Relaxed structures from a DFT study of InMe3 adsorbed on bare Cu(111)

They can include metastable forms and reference structures, such as a clean host or a free molecule. Learned potentials proposed many of the starting structures, and made any amorphous part.

A slab (C3Cu64H9In), relaxed in r2SCAN+rVV10 with the first 32 atoms held:
77
Lattice="10.07 0 0 -5.035 8.7209 0 0 0 27" pbc="T T F"
Cu 0 1.454 5
Cu 2.518 1.454 5
Cu 5.035 1.454 5
Cu 7.553 1.454 5
Cu -1.259 3.634 5
Cu 1.259 3.634 5
Cu 3.776 3.634 5
Cu 6.294 3.634 5
Cu -2.518 5.814 5
Cu 0 5.814 5
Cu 2.518 5.814 5
Cu 5.035 5.814 5
Cu -3.776 7.994 5
Cu -1.259 7.994 5
Cu 1.259 7.994 5
Cu 3.776 7.994 5
Cu 1.259 0.727 7.056
Cu 3.776 0.727 7.056
Cu 6.294 0.727 7.056
Cu 8.811 0.727 7.056
Cu 0 2.907 7.056
Cu 2.518 2.907 7.056
Cu 5.035 2.907 7.056
Cu 7.553 2.907 7.056
Cu -1.259 5.087 7.056
Cu 1.259 5.087 7.056
Cu 3.776 5.087 7.056
Cu 6.294 5.087 7.056
Cu -2.518 7.267 7.056
Cu 0 7.267 7.056
Cu 2.518 7.267 7.056
Cu 5.035 7.267 7.056
Cu 2.478 0.023 9.11
Cu 4.996 0.02 9.096
Cu 7.515 0.025 9.091
Cu 10.037 0.019 9.101
Cu 1.225 2.2 9.101
Cu 3.736 2.202 9.1
Cu 6.255 2.201 9.095
Cu 8.774 2.202 9.095
Cu -0.04 4.381 9.091
Cu 2.48 4.381 9.097
Cu 5 4.381 9.089
Cu 7.515 4.384 9.095
Cu -1.295 6.565 9.096
Cu 1.222 6.562 9.096
Cu 3.74 6.563 9.097
Cu 6.255 6.565 9.101
Cu -0.058 1.487 11.121
Cu 4.995 1.484 11.122
Cu 7.503 1.483 11.127
Cu -1.309 3.662 11.127
Cu 1.206 3.671 11.115
Cu 3.733 3.671 11.116
Cu 6.246 3.662 11.125
Cu -2.564 5.833 11.122
Cu -0.044 5.835 11.118
Cu 2.469 5.842 11.13
Cu 4.981 5.833 11.116
Cu -1.3 8.018 11.137
Cu 1.219 8.022 11.118
Cu 3.718 8.022 11.115
Cu 2.469 1.488 11.152
Cu -3.83 8.019 11.153
In 2.497 0.02 13.556
H 3.338 2.726 13.745
H 1.555 2.687 13.759
H 5.63 6.642 13.756
H -0.66 6.653 13.826
H 0.213 8.205 13.845
H 4.757 8.197 13.765
C 2.461 2.172 14.085
C -4.408 7.68 14.091
C -0.695 7.69 14.164
H 2.47 2.157 15.181
H -4.387 7.685 15.187
H -0.73 7.696 15.259

A slab (C3Cu64H9In), relaxed in r2SCAN+rVV10 with the first 32 atoms held:
77
Lattice="10.07 0 0 -5.035 8.7209 0 0 0 27" pbc="T T F"
Cu 0 1.454 5
Cu 2.518 1.454 5
Cu 5.035 1.454 5
Cu 7.553 1.454 5
Cu -1.259 3.634 5
Cu 1.259 3.634 5
Cu 3.776 3.634 5
Cu 6.294 3.634 5
Cu -2.518 5.814 5
Cu 0 5.814 5
Cu 2.518 5.814 5
Cu 5.035 5.814 5
Cu -3.776 7.994 5
Cu -1.259 7.994 5
Cu 1.259 7.994 5
Cu 3.776 7.994 5
Cu 1.259 0.727 7.056
Cu 3.776 0.727 7.056
Cu 6.294 0.727 7.056
Cu 8.811 0.727 7.056
Cu 0 2.907 7.056
Cu 2.518 2.907 7.056
Cu 5.035 2.907 7.056
Cu 7.553 2.907 7.056
Cu -1.259 5.087 7.056
Cu 1.259 5.087 7.056
Cu 3.776 5.087 7.056
Cu 6.294 5.087 7.056
Cu -2.518 7.267 7.056
Cu 0 7.267 7.056
Cu 2.518 7.267 7.056
Cu 5.035 7.267 7.056
Cu 2.485 0.019 9.101
Cu 4.998 0.02 9.102
Cu 7.512 0.02 9.103
Cu 10.033 0.023 9.09
Cu 1.22 2.201 9.09
Cu 3.739 2.201 9.096
Cu 6.256 2.201 9.096
Cu 8.776 2.201 9.089
Cu -0.038 4.386 9.103
Cu 2.48 4.382 9.095
Cu 4.998 4.382 9.095
Cu 7.516 4.383 9.097
Cu -1.295 6.563 9.102
Cu 1.221 6.562 9.102
Cu 3.739 6.563 9.096
Cu 6.257 6.562 9.096
Cu -0.049 1.482 11.122
Cu 2.465 1.49 11.118
Cu 4.987 1.49 11.119
Cu 7.508 1.491 11.117
Cu -1.314 3.653 11.117
Cu 1.216 3.654 11.118
Cu 3.73 3.663 11.129
Cu 6.244 3.662 11.131
Cu -2.574 5.839 11.119
Cu -0.049 5.835 11.148
Cu 2.476 5.837 11.119
Cu 4.987 5.84 11.128
Cu -3.833 8.021 11.117
Cu -1.314 8.027 11.148
Cu 1.217 8.025 11.147
Cu 3.739 8.021 11.118
In -0.047 7.296 13.559
H 6.976 0.587 13.771
H 3.219 0.767 13.787
H 0.734 4.582 13.786
H -1.047 4.654 13.759
H 2.745 7.717 13.769
H -2.777 7.988 13.808
C -0.14 5.153 14.104
C 1.865 8.271 14.103
C -1.843 8.452 14.129
H -0.157 5.173 15.2
H 1.849 8.262 15.199
H -1.817 8.45 15.225

A slab (C3Cu64H9In), relaxed in r2SCAN+rVV10 with the first 32 atoms held:
77
Lattice="10.07 0 0 -5.035 8.7209 0 0 0 27" pbc="T T F"
Cu 0 1.454 5
Cu 2.518 1.454 5
Cu 5.035 1.454 5
Cu 7.553 1.454 5
Cu -1.259 3.634 5
Cu 1.259 3.634 5
Cu 3.776 3.634 5
Cu 6.294 3.634 5
Cu -2.518 5.814 5
Cu 0 5.814 5
Cu 2.518 5.814 5
Cu 5.035 5.814 5
Cu -3.776 7.994 5
Cu -1.259 7.994 5
Cu 1.259 7.994 5
Cu 3.776 7.994 5
Cu 1.259 0.727 7.056
Cu 3.776 0.727 7.056
Cu 6.294 0.727 7.056
Cu 8.811 0.727 7.056
Cu 0 2.907 7.056
Cu 2.518 2.907 7.056
Cu 5.035 2.907 7.056
Cu 7.553 2.907 7.056
Cu -1.259 5.087 7.056
Cu 1.259 5.087 7.056
Cu 3.776 5.087 7.056
Cu 6.294 5.087 7.056
Cu -2.518 7.267 7.056
Cu 0 7.267 7.056
Cu 2.518 7.267 7.056
Cu 5.035 7.267 7.056
Cu 2.485 0.03 9.117
Cu 4.999 0.032 9.116
Cu 7.52 0.027 9.109
Cu 10.036 0.016 9.103
Cu 1.239 2.194 9.116
Cu 3.747 2.198 9.102
Cu 6.247 2.195 9.112
Cu 8.777 2.197 9.075
Cu -0.034 4.383 9.082
Cu 2.502 4.374 9.111
Cu 4.998 4.367 9.129
Cu 7.514 4.383 9.069
Cu -1.294 6.558 9.092
Cu 1.225 6.564 9.092
Cu 3.744 6.561 9.1
Cu 6.266 6.552 9.098
Cu -0.044 1.472 11.116
Cu -1.284 3.67 11.086
Cu 1.191 3.683 11.101
Cu 6.285 3.671 11.134
Cu -0.037 5.846 11.136
Cu 2.475 5.846 11.127
Cu 4.988 5.843 11.127
Cu -3.822 8.007 11.126
Cu -1.3 7.981 11.117
Cu 1.219 8.022 11.136
Cu 3.731 8.021 11.14
Cu 2.484 1.476 11.19
Cu 4.977 1.484 11.207
Cu 7.509 1.487 11.156
Cu 3.73 3.641 11.196
Cu -2.555 5.83 11.151
C 3.642 2.188 12.865
H 2.747 1.699 13.283
H 4.503 1.67 13.309
H 3.648 3.204 13.287
In 7.662 3.234 13.413
H -0.404 1.475 14.1
H 5.382 4.664 14.119
H 0.19 3.139 14.259
C -0.649 2.472 14.468
C 6.091 4.061 14.684
H 5.564 3.255 15.197
H 6.586 4.687 15.43
H -0.833 2.437 15.543

A slab (C3Cu64H9In), relaxed in r2SCAN+rVV10 with the first 32 atoms held:
77
Lattice="10.07 0 0 -5.035 8.7209 0 0 0 27" pbc="T T F"
Cu 0 1.454 5
Cu 2.518 1.454 5
Cu 5.035 1.454 5
Cu 7.553 1.454 5
Cu -1.259 3.634 5
Cu 1.259 3.634 5
Cu 3.776 3.634 5
Cu 6.294 3.634 5
Cu -2.518 5.814 5
Cu 0 5.814 5
Cu 2.518 5.814 5
Cu 5.035 5.814 5
Cu -3.776 7.994 5
Cu -1.259 7.994 5
Cu 1.259 7.994 5
Cu 3.776 7.994 5
Cu 1.259 0.727 7.056
Cu 3.776 0.727 7.056
Cu 6.294 0.727 7.056
Cu 8.811 0.727 7.056
Cu 0 2.907 7.056
Cu 2.518 2.907 7.056
Cu 5.035 2.907 7.056
Cu 7.553 2.907 7.056
Cu -1.259 5.087 7.056
Cu 1.259 5.087 7.056
Cu 3.776 5.087 7.056
Cu 6.294 5.087 7.056
Cu -2.518 7.267 7.056
Cu 0 7.267 7.056
Cu 2.518 7.267 7.056
Cu 5.035 7.267 7.056
Cu 2.488 0.017 9.111
Cu 5.006 0.018 9.076
Cu 10.041 0.014 9.098
Cu 7.521 0.052 9.11
Cu 1.232 2.198 9.099
Cu 3.722 2.191 9.13
Cu 6.261 2.202 9.103
Cu 8.8 2.187 9.123
Cu -0.061 4.361 9.109
Cu 2.486 4.389 9.098
Cu 5.024 4.367 9.119
Cu 7.518 4.378 9.103
Cu -1.288 6.558 9.075
Cu 1.228 6.558 9.069
Cu 3.735 6.553 9.098
Cu 6.258 6.583 9.13
Cu 4.964 1.46 11.117
Cu 1.224 3.683 11.101
Cu 3.729 3.666 11.128
Cu -0.05 5.804 11.088
Cu 4.984 5.839 11.128
Cu -2.558 5.872 11.118
Cu -1.28 8.006 11.124
Cu 1.242 8.042 11.09
Cu 3.715 8 11.1
Cu -0.005 1.456 11.158
Cu 2.465 1.478 11.21
Cu 7.508 1.492 11.195
Cu -1.315 3.652 11.195
Cu 6.247 3.661 11.194
Cu 2.462 5.846 11.177
Cu -3.823 8.027 11.209
C 1.143 0.791 12.882
C 7.544 2.911 12.867
In 0.156 7.176 13.213
H 0.258 1.302 13.292
H 2.014 1.302 13.315
H 7.538 1.896 13.294
H -1.649 3.421 13.296
H 6.663 3.42 13.284
H -3.902 8.501 13.314
C 0.114 7.199 15.368
H -0.838 6.803 15.721
H 0.233 8.223 15.72
H 0.928 6.586 15.754

A slab (C3Cu64H9In), relaxed in r2SCAN+rVV10 with the first 32 atoms held:
77
Lattice="10.07 0 0 -5.035 8.7209 0 0 0 27" pbc="T T F"
Cu 0 1.454 5
Cu 2.518 1.454 5
Cu 5.035 1.454 5
Cu 7.553 1.454 5
Cu -1.259 3.634 5
Cu 1.259 3.634 5
Cu 3.776 3.634 5
Cu 6.294 3.634 5
Cu -2.518 5.814 5
Cu 0 5.814 5
Cu 2.518 5.814 5
Cu 5.035 5.814 5
Cu -3.776 7.994 5
Cu -1.259 7.994 5
Cu 1.259 7.994 5
Cu 3.776 7.994 5
Cu 1.259 0.727 7.056
Cu 3.776 0.727 7.056
Cu 6.294 0.727 7.056
Cu 8.811 0.727 7.056
Cu 0 2.907 7.056
Cu 2.518 2.907 7.056
Cu 5.035 2.907 7.056
Cu 7.553 2.907 7.056
Cu -1.259 5.087 7.056
Cu 1.259 5.087 7.056
Cu 3.776 5.087 7.056
Cu 6.294 5.087 7.056
Cu -2.518 7.267 7.056
Cu 0 7.267 7.056
Cu 2.518 7.267 7.056
Cu 5.035 7.267 7.056
Cu 2.499 0.016 9.116
Cu 5.004 0.02 9.102
Cu 7.509 0.012 9.116
Cu 10.034 0.018 9.093
Cu 1.225 2.199 9.089
Cu 3.756 2.197 9.123
Cu 6.249 2.191 9.121
Cu 8.778 2.198 9.093
Cu -0.032 4.379 9.091
Cu 2.485 4.382 9.095
Cu 5.001 4.379 9.096
Cu 7.52 4.378 9.094
Cu -1.291 6.577 9.112
Cu 1.229 6.572 9.119
Cu 3.746 6.56 9.073
Cu 6.259 6.562 9.099
Cu -0.044 1.477 11.136
Cu 2.441 1.502 11.117
Cu 7.542 1.492 11.117
Cu -1.302 3.657 11.137
Cu 1.214 3.658 11.129
Cu 6.251 3.662 11.128
Cu -2.558 5.835 11.118
Cu -0.047 5.804 11.104
Cu 2.479 5.836 11.137
Cu 4.998 5.835 11.12
Cu -3.818 8.025 11.124
Cu 3.736 8.015 11.14
Cu 4.991 1.468 11.2
Cu 3.735 3.669 11.151
Cu -1.289 8.024 11.197
Cu 1.201 8.034 11.201
C 4.953 0.031 12.871
H 4.947 1.048 13.292
H -0.967 8.25 13.292
H 0.788 8.245 13.311
In 3.782 6.391 13.413
H 1.109 5.859 14.016
H 6.399 6.132 14.215
H -4.138 7.841 14.27
C 5.615 6.826 14.52
C 2.001 6.016 14.621
H 2.194 5.117 15.211
H 1.847 6.855 15.304
H 5.441 6.748 15.594

The free adsorbate (C3H9In), relaxed in r2SCAN+rVV10:
13
C3H9In
In 0.014 -0.012 -0.015
C -0.011 2.156 0.06
H -0.673 2.554 -0.711
H 0.984 2.578 -0.076
H -0.399 2.487 1.026
C -1.871 -1.085 0.023
H -2.435 -0.82 0.919
H -1.726 -2.164 0.007
H -2.477 -0.8 -0.839
C 1.897 -1.084 -0.1
H 2.641 -0.525 -0.668
H 2.282 -1.213 0.915
H 1.775 -2.072 -0.541

A slab (C3Cu64H9In), relaxed in rev-vdW-DF2 with the first 32 atoms held:
77
Lattice="10.204 0 0 -5.102 8.8369 0 0 0 27.3591" pbc="T T F"
Cu 0 1.473 5.066
Cu 2.551 1.473 5.066
Cu 5.102 1.473 5.066
Cu 7.653 1.473 5.066
Cu -1.276 3.682 5.066
Cu 1.276 3.682 5.066
Cu 3.826 3.682 5.066
Cu 6.378 3.682 5.066
Cu -2.551 5.891 5.066
Cu 0 5.891 5.066
Cu 2.551 5.891 5.066
Cu 5.102 5.891 5.066
Cu -3.826 8.1 5.066
Cu -1.276 8.1 5.066
Cu 1.276 8.1 5.066
Cu 3.826 8.1 5.066
Cu 1.276 0.737 7.15
Cu 3.826 0.737 7.15
Cu 6.378 0.737 7.15
Cu 8.928 0.737 7.15
Cu 0 2.946 7.15
Cu 2.551 2.946 7.15
Cu 5.102 2.946 7.15
Cu 7.653 2.946 7.15
Cu -1.276 5.155 7.15
Cu 1.276 5.155 7.15
Cu 3.826 5.155 7.15
Cu 6.378 5.155 7.15
Cu -2.551 7.364 7.15
Cu 0 7.364 7.15
Cu 2.552 7.364 7.15
Cu 5.102 7.364 7.15
Cu 2.516 0.02 9.227
Cu 5.065 0.017 9.216
Cu 7.618 0.023 9.21
Cu 10.174 0.018 9.219
Cu 1.246 2.226 9.219
Cu 3.789 2.228 9.219
Cu 6.342 2.228 9.214
Cu 8.895 2.228 9.214
Cu -0.037 4.436 9.21
Cu 2.517 4.437 9.215
Cu 5.071 4.436 9.208
Cu 7.619 4.44 9.214
Cu 1.242 6.647 9.214
Cu 3.793 6.648 9.215
Cu -1.309 6.65 9.217
Cu 6.342 6.65 9.219
Cu -0.049 1.502 11.271
Cu 2.509 1.499 11.3
Cu 5.067 1.499 11.271
Cu 7.61 1.498 11.276
Cu -1.319 3.706 11.276
Cu 1.231 3.712 11.263
Cu 3.789 3.714 11.264
Cu 6.335 3.706 11.275
Cu -2.593 5.908 11.271
Cu -0.038 5.908 11.264
Cu 2.509 5.915 11.277
Cu 5.056 5.909 11.264
Cu -3.872 8.124 11.299
Cu -1.315 8.122 11.292
Cu 1.239 8.124 11.265
Cu 3.775 8.124 11.262
In 2.525 0.005 13.781
H 3.623 2.617 14.003
H 1.831 2.757 14.006
H -0.889 6.581 14.036
H 5.565 6.892 13.997
H 0.138 8.054 14.036
H 4.813 8.524 14.006
C 2.686 2.154 14.339
C -4.529 7.93 14.337
C -0.815 7.624 14.371
H 2.685 2.121 15.442
H -4.497 7.937 15.44
H -0.844 7.644 15.473

A slab (C3Cu64H9In), relaxed in vdW-DF2 with the first 32 atoms held:
77
Lattice="10.6168 0 0 -5.3084 9.1944 0 0 0 28.4661" pbc="T T F"
Cu 0 1.533 5.271
Cu 2.655 1.533 5.271
Cu 5.308 1.533 5.271
Cu 7.963 1.533 5.271
Cu -1.327 3.831 5.271
Cu 1.327 3.831 5.271
Cu 3.981 3.831 5.271
Cu 6.636 3.831 5.271
Cu -2.655 6.13 5.271
Cu 0 6.13 5.271
Cu 2.655 6.13 5.271
Cu 5.308 6.13 5.271
Cu -3.981 8.428 5.271
Cu -1.327 8.428 5.271
Cu 1.327 8.428 5.271
Cu 3.981 8.428 5.271
Cu 1.327 0.766 7.439
Cu 3.981 0.766 7.439
Cu 6.636 0.766 7.439
Cu 9.289 0.766 7.439
Cu 0 3.065 7.439
Cu 2.655 3.065 7.439
Cu 5.308 3.065 7.439
Cu 7.963 3.065 7.439
Cu -1.327 5.363 7.439
Cu 1.327 5.363 7.439
Cu 3.981 5.363 7.439
Cu 6.636 5.363 7.439
Cu -2.655 7.662 7.439
Cu 0 7.662 7.439
Cu 2.655 7.662 7.439
Cu 5.308 7.662 7.439
Cu 2.632 0.014 9.583
Cu 5.285 0.013 9.588
Cu 7.94 0.016 9.586
Cu 10.595 0.013 9.588
Cu 1.307 2.313 9.589
Cu 3.957 2.314 9.588
Cu 6.613 2.313 9.587
Cu 9.267 2.313 9.587
Cu -0.025 4.611 9.586
Cu 2.631 4.611 9.589
Cu 5.287 4.611 9.585
Cu 7.94 4.611 9.587
Cu -1.349 6.912 9.588
Cu 1.305 6.91 9.589
Cu 3.958 6.91 9.589
Cu 6.611 6.911 9.589
Cu -0.027 1.55 11.734
Cu 2.633 1.537 11.747
Cu 5.29 1.55 11.733
Cu 7.94 1.548 11.743
Cu -1.35 3.846 11.744
Cu 1.303 3.848 11.735
Cu 3.96 3.848 11.736
Cu 6.612 3.846 11.744
Cu -2.676 6.139 11.735
Cu -0.023 6.143 11.736
Cu 2.631 6.145 11.745
Cu 5.285 6.142 11.737
Cu -3.996 8.449 11.745
Cu -1.359 8.447 11.748
Cu 1.308 8.443 11.735
Cu 3.958 8.443 11.736
H 3.447 2.838 14.744
H 0.234 8.893 14.74
H 1.666 2.72 14.752
H 6.295 7.05 14.763
H -0.554 7.292 14.768
H 5.306 8.535 14.775
In 2.734 0.091 14.877
C 2.589 2.321 15.176
C -4.43 8.046 15.192
C -0.569 8.301 15.18
H 2.582 2.485 16.257
H -4.556 7.953 16.274
H -0.416 8.245 16.262

A slab (C3Cu64H9In), relaxed in rev-vdW-DF2 with the first 32 atoms held:
77
Lattice="10.204 0 0 -5.102 8.8369 0 0 0 27.3591" pbc="T T F"
Cu 0 1.473 5.066
Cu 2.551 1.473 5.066
Cu 5.102 1.473 5.066
Cu 7.653 1.473 5.066
Cu -1.276 3.682 5.066
Cu 1.276 3.682 5.066
Cu 3.826 3.682 5.066
Cu 6.378 3.682 5.066
Cu -2.551 5.891 5.066
Cu 0 5.891 5.066
Cu 2.551 5.891 5.066
Cu 5.102 5.891 5.066
Cu -3.826 8.1 5.066
Cu -1.276 8.1 5.066
Cu 1.276 8.1 5.066
Cu 3.826 8.1 5.066
Cu 1.276 0.737 7.15
Cu 3.826 0.737 7.15
Cu 6.378 0.737 7.15
Cu 8.928 0.737 7.15
Cu 0 2.946 7.15
Cu 2.551 2.946 7.15
Cu 5.102 2.946 7.15
Cu 7.653 2.946 7.15
Cu -1.276 5.155 7.15
Cu 1.276 5.155 7.15
Cu 3.826 5.155 7.15
Cu 6.378 5.155 7.15
Cu -2.551 7.364 7.15
Cu 0 7.364 7.15
Cu 2.552 7.364 7.15
Cu 5.102 7.364 7.15
Cu 2.522 0.017 9.226
Cu 5.075 0.016 9.194
Cu 10.175 0.013 9.215
Cu 7.621 0.053 9.232
Cu 1.249 2.228 9.215
Cu 3.772 2.218 9.248
Cu 6.347 2.231 9.222
Cu 8.92 2.214 9.242
Cu -0.062 4.418 9.231
Cu 2.521 4.447 9.215
Cu 5.093 4.423 9.238
Cu 7.619 4.434 9.222
Cu -1.303 6.643 9.194
Cu 1.246 6.645 9.19
Cu 3.787 6.639 9.215
Cu 6.342 6.67 9.248
Cu 1.242 3.731 11.245
Cu -0.049 5.878 11.24
Cu 1.262 8.149 11.242
Cu 3.767 8.104 11.245
Cu 0.002 1.471 11.305
Cu 5.032 1.48 11.264
Cu 7.611 1.515 11.344
Cu -1.333 3.696 11.343
Cu 3.782 3.711 11.278
Cu 6.334 3.707 11.339
Cu -2.592 5.948 11.264
Cu 2.501 5.92 11.32
Cu 5.054 5.915 11.278
Cu -1.302 8.115 11.263
Cu 2.499 1.497 11.352
Cu -3.873 8.133 11.353
C 7.661 2.941 13.042
C 1.151 0.808 13.054
In 0.119 7.291 13.385
H 0.262 1.322 13.47
H 2.032 1.325 13.482
H 7.656 1.919 13.47
H -1.66 3.456 13.47
H 6.772 3.454 13.456
H -3.956 8.625 13.482
C 0.032 7.329 15.559
H -0.503 6.439 15.914
H -0.499 8.234 15.881
H 1.053 7.333 15.962

A slab (C3Cu64H9In), relaxed in vdW-DF2 with the first 32 atoms held:
77
Lattice="10.6168 0 0 -5.3084 9.1944 0 0 0 28.4661" pbc="T T F"
Cu 0 1.533 5.271
Cu 2.655 1.533 5.271
Cu 5.308 1.533 5.271
Cu 7.963 1.533 5.271
Cu -1.327 3.831 5.271
Cu 1.327 3.831 5.271
Cu 3.981 3.831 5.271
Cu 6.636 3.831 5.271
Cu -2.655 6.13 5.271
Cu 0 6.13 5.271
Cu 2.655 6.13 5.271
Cu 5.308 6.13 5.271
Cu -3.981 8.428 5.271
Cu -1.327 8.428 5.271
Cu 1.327 8.428 5.271
Cu 3.981 8.428 5.271
Cu 1.327 0.766 7.439
Cu 3.981 0.766 7.439
Cu 6.636 0.766 7.439
Cu 9.289 0.766 7.439
Cu 0 3.065 7.439
Cu 2.655 3.065 7.439
Cu 5.308 3.065 7.439
Cu 7.963 3.065 7.439
Cu -1.327 5.363 7.439
Cu 1.327 5.363 7.439
Cu 3.981 5.363 7.439
Cu 6.636 5.363 7.439
Cu -2.655 7.662 7.439
Cu 0 7.662 7.439
Cu 2.655 7.662 7.439
Cu 5.308 7.662 7.439
Cu 5.29 0.017 9.547
Cu 2.632 0.018 9.577
Cu 7.942 0.025 9.582
Cu 10.583 0.047 9.609
Cu 1.272 2.295 9.625
Cu 3.958 2.304 9.58
Cu 6.623 2.311 9.586
Cu -0.049 4.594 9.617
Cu 2.626 4.607 9.582
Cu 5.29 4.608 9.58
Cu 7.963 4.587 9.601
Cu -1.347 6.901 9.581
Cu 1.296 6.908 9.583
Cu 3.959 6.914 9.58
Cu 6.607 6.904 9.581
Cu -1.316 2.337 9.714
Cu 7.905 1.526 11.727
Cu 2.657 1.551 11.729
Cu 5.28 1.592 11.739
Cu 6.585 3.849 11.712
Cu 1.324 3.856 11.699
Cu 3.952 3.856 11.745
Cu 2.638 6.131 11.745
Cu 5.273 6.134 11.739
Cu -2.709 6.16 11.709
Cu -0.006 6.169 11.728
Cu -4.003 8.406 11.706
Cu -1.384 8.418 11.716
Cu 1.333 8.419 11.742
Cu 3.938 8.408 11.714
Cu 0.012 1.463 12.023
Cu -1.375 3.921 12.015
In 5.217 0.024 13.939
C 0.166 1.17 14.039
C -1.468 4.256 14.031
H 0.673 0.246 14.312
H -2.01 5.161 14.299
H 9.765 1.165 14.427
H 0.715 2.03 14.422
H 8.636 3.381 14.431
H -0.446 4.303 14.406
C -0.048 9.173 16.177
H 6.227 0.352 16.511
H -0.191 8.143 16.501
H 4.457 0.611 16.55
